Relaxed structures from a DFT study of one Ta atom on free-standing monolayer h-BN with a single N vacancy

They can include metastable forms and reference structures, such as a clean host or a free molecule. Learned potentials proposed many of the starting structures, and made any amorphous part.

A slab (B36N35Ta, net moment 2 μB), relaxed in r2SCAN+rVV10:
72
Lattice="14.9964 0 0 -7.4982 12.9873 0 0 0 14" pbc="T T F"
B 6.23 0.712 5.912
B 8.731 0.712 5.918
N 6.23 2.155 5.912
N 8.73 2.155 5.92
B 4.98 2.876 5.942
B 7.48 2.876 5.902
N 2.481 4.319 5.941
N 4.981 4.319 5.904
N 7.48 4.319 5.897
N 9.98 4.319 5.919
B -1.267 5.04 5.943
B 1.231 5.039 5.934
B 3.731 5.04 5.9
B 6.23 5.041 5.895
B 8.73 5.041 5.902
B 11.23 5.04 5.915
N -1.267 6.483 5.882
N 1.232 6.483 5.876
N 3.731 6.484 5.877
N 6.231 6.484 5.906
N 8.73 6.484 5.912
N 11.23 6.484 5.888
B -2.517 7.205 5.88
B -0.018 7.205 5.869
B 2.482 7.205 5.871
B 4.981 7.206 5.901
B 7.48 7.207 5.943
B 9.98 7.206 5.911
N -2.518 8.649 5.885
N -0.018 8.648 5.857
N 2.482 8.649 5.878
N 4.981 8.649 5.943
B -3.767 9.371 5.946
B -1.268 9.37 5.873
B 1.232 9.37 5.87
B 3.732 9.371 5.936
N -1.268 10.813 5.886
N 1.233 10.813 5.885
B -2.518 11.534 5.946
B -0.018 11.534 5.882
B 2.483 11.535 5.946
N -0.018 12.977 5.89
N 3.733 2.155 6.031
B 9.981 2.876 5.958
N -0.018 4.318 5.996
N 12.479 4.319 5.959
N 7.48 8.647 6.032
N 9.98 8.648 5.955
N -3.768 10.814 6.006
N 3.732 10.814 5.999
N -2.517 12.977 5.956
N 2.481 12.977 5.962
B 3.734 0.711 6.065
B 11.226 0.711 6.079
N 11.227 2.156 6.055
B 2.481 2.878 6.052
B 12.478 2.879 6.076
B 6.229 9.369 6.053
B 8.732 9.368 6.065
N 1.236 2.166 6.227
B -0.018 2.882 6.169
N 6.223 10.804 6.229
N 8.739 10.802 6.246
B -5.011 11.531 6.178
B 4.976 11.532 6.171
N -5.003 12.976 6.247
N 13.724 2.168 6.252
N 4.967 12.975 6.255
B 1.294 0.75 6.583
B 13.66 0.752 6.608
B 7.478 11.461 6.585
Ta 7.487 12.973 8.144

A slab (B36N35Ta, net moment 2 μB), relaxed in r2SCAN+rVV10:
72
Lattice="14.9964 0 0 -7.4982 12.9873 0 0 0 14" pbc="T T F"
Ta 7.48 12.985 5.857
B 1.296 0.747 7.417
B 13.664 0.747 7.416
B 7.48 11.454 7.392
N 6.221 10.802 7.747
N 8.739 10.802 7.746
N 1.237 2.168 7.755
N 13.724 2.168 7.754
B -0.018 2.883 7.823
B -5.012 11.531 7.83
B 4.976 11.531 7.83
N -5.005 12.976 7.772
N 4.969 12.976 7.772
B 3.733 0.711 7.948
B 11.228 0.711 7.947
B 2.482 2.879 7.936
B 12.479 2.879 7.935
N 7.48 8.646 7.945
B 6.228 9.368 7.923
B 8.732 9.368 7.922
N 3.732 2.156 7.969
N 11.228 2.156 7.968
N -0.018 4.318 7.995
N 2.481 4.32 8.046
N 12.479 4.32 8.045
B 7.48 7.206 8.042
N 4.981 8.648 8.04
N 9.98 8.648 8.039
N -3.769 10.814 8.002
N 3.733 10.814 8.002
B 6.23 0.712 8.099
B 8.731 0.712 8.099
N 6.23 2.155 8.095
N 8.731 2.155 8.094
B 4.98 2.876 8.058
B 7.48 2.876 8.105
B 9.981 2.876 8.057
N 4.981 4.319 8.089
N 7.48 4.319 8.104
N 9.98 4.319 8.088
B -1.267 5.04 8.055
B 1.231 5.04 8.055
B 3.731 5.041 8.09
B 6.23 5.041 8.099
B 8.73 5.041 8.098
B 11.23 5.041 8.089
N -1.267 6.483 8.115
N 1.232 6.483 8.116
N 3.731 6.484 8.112
N 6.231 6.484 8.081
N 8.73 6.484 8.081
N 11.229 6.484 8.111
B -2.518 7.205 8.119
B -0.018 7.205 8.128
B 2.482 7.205 8.12
B 4.981 7.206 8.084
B 9.979 7.206 8.084
N -2.518 8.649 8.117
N -0.018 8.649 8.143
N 2.482 8.649 8.117
B -3.768 9.371 8.055
B -1.268 9.37 8.13
B 1.232 9.37 8.131
B 3.732 9.371 8.056
N -1.269 10.813 8.122
N 1.233 10.813 8.122
B -2.519 11.534 8.064
B -0.018 11.535 8.128
B 2.483 11.534 8.064
N -2.518 12.977 8.058
N -0.018 12.978 8.123
N 2.482 12.977 8.057

A slab (B36N35Ta, net moment 2 μB), relaxed in r2SCAN+rVV10:
72
Lattice="14.9964 0 0 -7.4982 12.9873 0 0 0 14" pbc="T T F"
Ta 14.174 0.477 6.126
N 9.958 0 6.629
B 8.717 0.728 6.646
B 11.201 0.716 6.576
N 8.735 2.171 6.626
N 11.242 2.167 6.565
N -1.23 2.294 6.572
B 7.485 2.893 6.649
B 9.987 2.892 6.605
B 12.478 2.929 6.582
N 4.989 4.338 6.641
N 7.487 4.335 6.636
N 9.985 4.336 6.628
N -2.519 4.363 6.638
B 3.743 5.063 6.632
B 6.238 5.056 6.633
B 8.735 5.057 6.649
N 1.235 6.519 6.645
N 3.734 6.502 6.609
N 6.235 6.497 6.638
B 2.484 7.224 6.627
B 4.984 7.213 6.627
N 2.469 8.657 6.639
N 4.897 12.905 6.565
N 7.473 0.008 6.69
B 6.228 0.731 6.735
N 6.237 2.174 6.696
B 4.989 2.897 6.712
N 0 4.392 6.708
N 2.494 4.352 6.66
B -1.265 5.086 6.67
B 1.25 5.088 6.675
B 11.225 5.074 6.652
N -1.271 6.521 6.675
N 8.733 6.498 6.695
N 11.227 6.511 6.696
B -2.523 7.237 6.711
B -0.019 7.235 6.671
B 7.484 7.217 6.708
B 9.979 7.227 6.737
N -0.026 8.673 6.685
N 4.976 8.651 6.652
B -1.276 9.394 6.741
B 1.222 9.386 6.665
B 3.716 9.359 6.665
N 1.215 10.827 6.666
N 3.694 10.79 6.694
B 2.461 11.539 6.658
B -0.031 11.552 6.704
N 4.986 0.011 6.83
N 3.743 2.181 6.81
B 2.506 2.917 6.776
B 0.019 2.969 6.765
N -2.524 8.675 6.765
N 7.48 8.654 6.804
N 9.981 8.663 6.829
B 6.225 9.358 6.767
N -1.277 10.834 6.762
B 4.936 11.485 6.754
B 3.743 0.733 6.925
N 1.252 2.212 6.904
B -3.772 9.396 6.853
B 8.734 9.378 6.921
N -3.772 10.835 6.945
N 6.208 10.796 6.895
B -2.526 11.555 6.852
N 2.516 0.023 7.142
N 8.735 10.796 7.138
B -5.022 11.557 7.11
B 1.294 0.803 7.342
B 7.448 11.463 7.338
B 14.985 0.004 7.874

A slab (B36N35Ta, net moment 2 μB), relaxed in r2SCAN+rVV10:
72
Lattice="14.9964 0 0 -7.4982 12.9873 0 0 0 14" pbc="T T F"
N 1.242 6.503 5.93
N 3.743 6.497 5.916
B -0.009 7.223 5.945
B 2.493 7.218 5.912
N -0.013 8.665 5.924
N 2.487 8.66 5.931
B 1.238 9.383 5.946
N 7.487 0.004 6.027
B 6.238 0.726 6.04
N 6.246 2.169 6.031
B 4.994 2.891 6.043
N 2.497 4.34 6.048
N 4.996 4.333 5.979
N 7.496 4.33 6.021
B 1.252 5.067 6.049
B 3.746 5.055 5.966
B 6.245 5.052 5.98
N -1.259 6.503 6.003
N 6.243 6.494 5.978
N 8.743 6.492 6.029
N 11.238 6.5 6.025
B -2.511 7.226 6.002
B 4.993 7.215 5.966
B 7.491 7.217 6.042
B 9.988 7.221 6.038
N -2.514 8.668 5.995
N 4.988 8.654 6.049
B -1.265 9.388 5.969
B 3.736 9.368 6.05
N -1.267 10.83 5.996
N 1.237 10.825 6.005
B -0.016 11.548 6.003
N 4.991 0.007 6.091
B 8.731 0.723 6.119
N 8.75 2.166 6.134
B 7.497 2.888 6.051
N 9.997 4.326 6.133
B 8.745 5.05 6.05
B -1.253 5.069 6.15
B 11.237 5.064 6.117
N 9.988 8.66 6.089
B -3.766 9.392 6.084
B -2.518 11.552 6.085
B 3.748 0.73 6.226
N 3.748 2.175 6.156
B 2.501 2.903 6.221
B 10 2.884 6.235
N -2.511 4.354 6.232
N 0.006 4.359 6.211
N 7.488 8.653 6.155
B 6.234 9.369 6.221
B 8.74 9.376 6.225
N -3.77 10.834 6.169
N 3.726 10.802 6.213
B 2.481 11.537 6.151
N 2.472 12.984 6.234
B -5.015 11.553 6.393
N 2.52 0.02 6.468
B 11.186 0.699 6.543
N 1.273 2.211 6.531
N 11.252 2.162 6.472
B 12.486 2.95 6.543
N 6.219 10.778 6.531
N 8.741 10.794 6.468
B 0.038 2.96 6.553
B 4.953 11.474 6.554
B 1.336 0.782 6.851
N -1.239 2.36 6.923
B 7.489 11.438 6.852
N 4.834 12.879 6.924
B -7.338 12.894 7.599
Ta 13.524 0.85 8.088

A slab (B36N35, net moment 1 μB), relaxed in r2SCAN+rVV10:
71
Lattice="14.9964 0 0 -7.4982 12.9873 0 0 0 14" pbc="T T F"
B 1.157 0.596 6.774
N 1.192 2.074 6.754
N 3.726 2.146 6.827
B 2.458 2.832 6.773
B 4.98 2.878 6.844
N 2.48 4.293 6.764
N 4.988 4.324 6.803
B 1.243 5.033 6.802
B 3.734 5.037 6.772
B 6.239 5.056 6.834
N 1.252 6.482 6.811
N 3.75 6.492 6.763
N 6.248 6.505 6.806
B 2.501 7.213 6.787
B 5.003 7.235 6.773
N 2.509 8.661 6.808
N 5.02 8.693 6.764
N 7.502 8.688 6.836
B 3.76 9.393 6.798
B 6.275 9.442 6.777
N 6.297 10.918 6.756
B 7.558 11.691 6.783
B 3.721 0.709 6.913
B 6.238 0.719 6.944
N 6.235 2.163 6.907
B -0.01 2.859 6.893
B 7.488 2.888 6.929
N -0.004 4.307 6.864
N 7.49 4.334 6.899
B -1.248 5.038 6.93
B 8.741 5.058 6.934
N -1.246 6.484 6.925
N 8.742 6.506 6.916
B 0.004 7.207 6.878
B 7.495 7.235 6.851
N 0.007 8.653 6.902
B 1.258 9.379 6.873
B 8.743 9.412 6.924
N 1.259 10.824 6.917
N 3.765 10.836 6.857
N -6.249 10.866 6.943
B 2.51 11.548 6.92
B 5.016 11.565 6.889
N -5.034 12.966 6.933
N 7.496 0.001 6.962
N 10.005 0.004 6.977
B 8.748 0.723 6.975
B 11.257 0.725 7.034
N 8.741 2.167 6.981
B 9.992 2.889 7.01
B 12.499 2.874 7.04
N 9.991 4.333 6.986
N 12.497 4.319 6.987
B 11.246 5.049 6.984
N 11.245 6.495 6.973
B -2.496 7.209 6.963
B 9.994 7.226 6.955
N -5.004 8.673 6.969
N -2.494 8.652 6.978
B -3.743 9.376 6.99
B -1.243 9.375 6.955
N -3.738 10.816 7.001
N -1.242 10.82 6.972
B -4.981 11.534 6.969
B -2.493 11.54 6.984
B 0.006 11.543 6.953
N -2.514 12.983 6.958
N 12.521 0.003 7.069
N 13.756 2.139 7.076
N 11.246 2.165 7.059
B 13.761 0.71 7.246
